Relaxed structures: Pnma ThS2(001) on R-3c Al2O3(0001)

2 cells of ThS2(001) on 3 of Al2O3(0001), with [1-10] along [10-10]; the film is strained by −2.0% and −4.0% in the plane and +2.9% along its normal. The learned potential PET-MAD placed the film on the substrate, for up to three pairs of terminations. DFT then relaxed up to 6 Å on each side of the interface, with the rest of the substrate held and the rest of the film rigid, and the same atoms of each slab alone.

The interface (48 Al, 72 O, 48 S and 24 Th atoms), relaxed in r2SCAN+rVV10:
192
Lattice="0 8.2256 0 -7.1236 -4.1128 0 0 0 57.6" pbc="T T F"
Al -2.374 -1.37 7.069
Al -4.748 2.742 7.069
Al 0.001 2.742 7.069
O -6.32 -2.845 7.261
O -4.053 -1.332 7.261
O -6.249 0.062 7.261
O -1.5 0.062 7.261
O -3.945 1.268 7.261
O -6.427 2.781 7.261
O -1.678 2.781 7.261
O -3.874 4.175 7.261
O -1.571 5.381 7.261
Al -2.374 1.37 8.144
Al -4.749 5.483 8.144
Al 0 5.483 8.144
Al -4.749 0 8.407
Al 0 0 8.407
Al -2.374 4.112 8.407
O -5.489 -1.463 9.408
O -3.112 0.089 9.408
O -5.646 1.371 9.409
O -0.896 1.371 9.409
O -3.115 2.649 9.408
O -5.486 4.202 9.408
O -0.737 4.202 9.408
O -3.271 5.484 9.409
O -0.74 6.762 9.408
Al -4.749 2.741 10.283
Al 0 2.741 10.283
Al -2.374 6.854 10.283
Al -4.749 -2.742 10.74
Al -2.375 1.371 10.74
Al 0 5.484 10.74
O -6.396 -2.631 11.585
O -3.829 -1.371 11.585
O -6.396 -0.111 11.585
O -1.647 -0.111 11.585
O -4.022 1.482 11.585
O -6.203 2.742 11.585
O -1.454 2.742 11.585
O -4.022 4.001 11.585
O -1.647 5.595 11.585
Al -4.749 0 12.423
Al 0 0 12.423
Al -2.374 4.113 12.423
Al -2.374 -1.371 12.906
Al -4.749 2.742 12.906
Al 0 2.742 12.906
O -5.476 -1.259 13.744
O -3.295 0 13.744
O -5.476 1.26 13.744
O -0.727 1.259 13.744
O -3.102 2.853 13.744
O -5.669 4.113 13.744
O -0.92 4.113 13.744
O -3.102 5.372 13.744
O -0.727 6.966 13.744
Al -4.749 -2.742 14.582
Al -2.374 1.371 14.582
Al 0 5.484 14.582
Al -4.749 0 15.065
Al 0 0 15.065
Al -2.374 4.113 15.065
O -6.203 -2.742 15.903
O -4.022 -1.482 15.903
O -6.396 0.111 15.903
O -1.647 0.111 15.903
O -3.829 1.371 15.903
O -6.396 2.63 15.903
O -1.647 2.631 15.903
O -4.022 4.224 15.903
O -1.454 5.484 15.903
Al -2.374 -1.371 16.741
Al -4.749 2.742 16.741
Al 0 2.742 16.741
Al -4.749 -2.742 17.223
Al -2.374 1.371 17.223
Al 0 5.484 17.223
O -5.669 -1.371 18.061
O -3.102 -0.111 18.061
O -5.476 1.482 18.061
O -0.727 1.482 18.061
O -3.295 2.742 18.061
O -5.476 4.001 18.061
O -0.727 4.001 18.061
O -3.102 5.595 18.061
O -0.92 6.855 18.061
Al -4.731 -0.003 18.93
Al -2.39 4.141 18.93
Al -0.016 8.194 18.918
Al -0.006 2.758 19.24
Al -4.736 2.747 19.403
Al -2.366 6.849 19.419
O -4.013 -1.258 20.248
O -6.251 -0.046 20.248
O -1.461 0.019 20.237
O -6.389 2.862 20.207
O -3.807 4.104 20.246
O -1.617 5.356 20.188
O -6.425 -2.677 20.342
O -3.99 1.26 20.276
O -1.56 2.792 20.317
Al -0.007 5.499 21.224
Al -2.389 1.315 21.32
Al -4.67 5.513 21.32
Al -4.647 -0.014 21.562
Al -2.366 4.155 21.57
Al -0.05 8.193 21.568
Al -7.102 -1.43 21.73
O -0.713 4.146 22.293
O -5.554 4.249 22.269
O -0.713 6.762 22.331
O -5.495 -1.34 22.435
O -5.589 1.293 22.367
O -0.891 1.354 22.424
O -3.187 5.511 22.353
O -3.111 2.706 22.475
O -3.129 0.034 22.566
Al -4.849 2.814 22.822
Al -2.236 6.743 23.207
Th -6.036 -0.034 24.777
S -1.63 4.74 24.822
Th -2.404 2.036 24.938
S -5.129 2.598 24.953
S -1.15 -0.4 25.133
S -4.647 -2.408 25.249
S -3.894 0.333 26.574
S -0.276 2.448 26.582
Th -6.079 4.222 27.107
Th -2.535 6.209 27.078
S -6.803 1.392 27.49
S -3.255 3.402 27.528
S -5.073 -1.688 28.93
S -1.482 0.391 28.894
Th -4.294 1.105 29.291
Th -0.732 3.17 29.329
S -5.676 3.506 29.783
S -2.114 5.562 29.783
S -6.433 0.708 31.049
S -2.871 2.765 31.049
Th -4.265 5.169 31.507
Th -0.703 7.225 31.507
S -7.052 -2.336 31.896
S -3.491 -0.28 31.896
S -5.274 2.805 33.37
S -1.712 4.862 33.37
Th -6.048 0.03 33.761
Th -2.486 2.086 33.761
S -4.653 -2.375 34.219
S -1.091 -0.319 34.219
S -3.897 0.422 35.485
S -0.335 2.478 35.485
Th -6.065 4.187 35.946
Th -2.503 6.243 35.946
S -6.837 1.41 36.335
S -3.275 3.467 36.335
S -5.055 -1.675 37.806
S -1.493 0.382 37.806
Th -4.281 1.103 38.197
Th -0.719 3.159 38.197
S -5.676 3.506 38.656
S -2.114 5.562 38.656
S -6.433 0.708 39.922
S -2.871 2.765 39.922
Th -4.265 5.169 40.38
Th -0.703 7.225 40.38
S -7.052 -2.336 40.769
S -3.491 -0.28 40.769
S -5.274 2.805 42.244
S -1.712 4.862 42.244
Th -6.048 0.03 42.634
Th -2.486 2.086 42.634
S -4.653 -2.375 43.092
S -1.091 -0.319 43.092
S -3.897 0.422 44.358
S -0.335 2.478 44.358
Th -6.072 4.193 44.781
Th -2.511 6.249 44.781
S -6.835 1.401 45.178
S -3.273 3.457 45.178
S -5.071 -1.653 46.727
S -1.509 0.404 46.727
Th -4.322 1.166 47.067
Th -0.761 3.223 47.067
S -5.657 3.483 47.411
S -2.095 5.539 47.411
S -6.324 0.524 48.97
S -2.762 2.581 48.97
Th -4.186 5.043 49.163
Th -0.625 7.099 49.163
S -6.418 -3.429 50.587
S -2.856 -1.373 50.587

The strained slab of Pnma ThS2(001) alone (48 S and 24 Th atoms), relaxed in r2SCAN+rVV10:
72
Lattice="0 8.2256 0 -7.1236 -4.1128 0 0 0 40.32" pbc="T T F"
S -4.971 2.312 7.233
S -1.439 4.421 7.309
S -4.625 -2.421 8.23
S -1.044 -0.353 8.231
Th -6.032 0.041 8.199
Th -2.473 2.095 8.2
S -3.839 0.355 9.811
S -0.286 2.427 9.817
Th -6.06 4.194 10.046
Th -2.485 6.228 10.016
S -6.825 1.434 10.541
S -3.28 3.481 10.541
S -5.032 -1.693 12.035
S -1.467 0.366 12.035
Th -4.254 1.075 12.458
Th -0.693 3.134 12.464
S -5.656 3.501 12.857
S -2.094 5.557 12.857
S -6.413 0.703 14.123
S -2.851 2.76 14.123
Th -4.245 5.164 14.581
Th -0.683 7.22 14.581
S -7.033 -2.341 14.97
S -3.471 -0.285 14.97
S -5.254 2.8 16.445
S -1.693 4.856 16.445
Th -6.028 0.025 16.835
Th -2.466 2.081 16.835
S -4.633 -2.38 17.293
S -1.071 -0.324 17.293
S -3.877 0.417 18.559
S -0.315 2.473 18.559
Th -6.045 4.182 19.02
Th -2.483 6.238 19.02
S -6.817 1.405 19.409
S -3.255 3.462 19.409
S -5.035 -1.68 20.88
S -1.473 0.377 20.88
Th -4.261 1.098 21.271
Th -0.699 3.154 21.271
S -5.656 3.501 21.73
S -2.094 5.557 21.73
S -6.413 0.703 22.996
S -2.851 2.76 22.996
Th -4.245 5.164 23.454
Th -0.683 7.22 23.454
S -7.033 -2.341 23.843
S -3.471 -0.285 23.843
S -5.254 2.8 25.317
S -1.693 4.856 25.317
Th -6.028 0.025 25.708
Th -2.466 2.081 25.708
S -4.633 -2.38 26.166
S -1.071 -0.324 26.166
S -3.877 0.417 27.432
S -0.315 2.473 27.432
Th -6.053 4.188 27.855
Th -2.491 6.244 27.855
S -6.815 1.396 28.252
S -3.254 3.452 28.252
S -5.051 -1.658 29.801
S -1.489 0.399 29.801
Th -4.302 1.162 30.141
Th -0.741 3.218 30.141
S -5.637 3.478 30.485
S -2.075 5.534 30.485
S -6.304 0.519 32.044
S -2.742 2.576 32.044
Th -4.167 5.037 32.237
Th -0.605 7.094 32.237
S -6.398 -3.434 33.661
S -2.836 -1.378 33.661
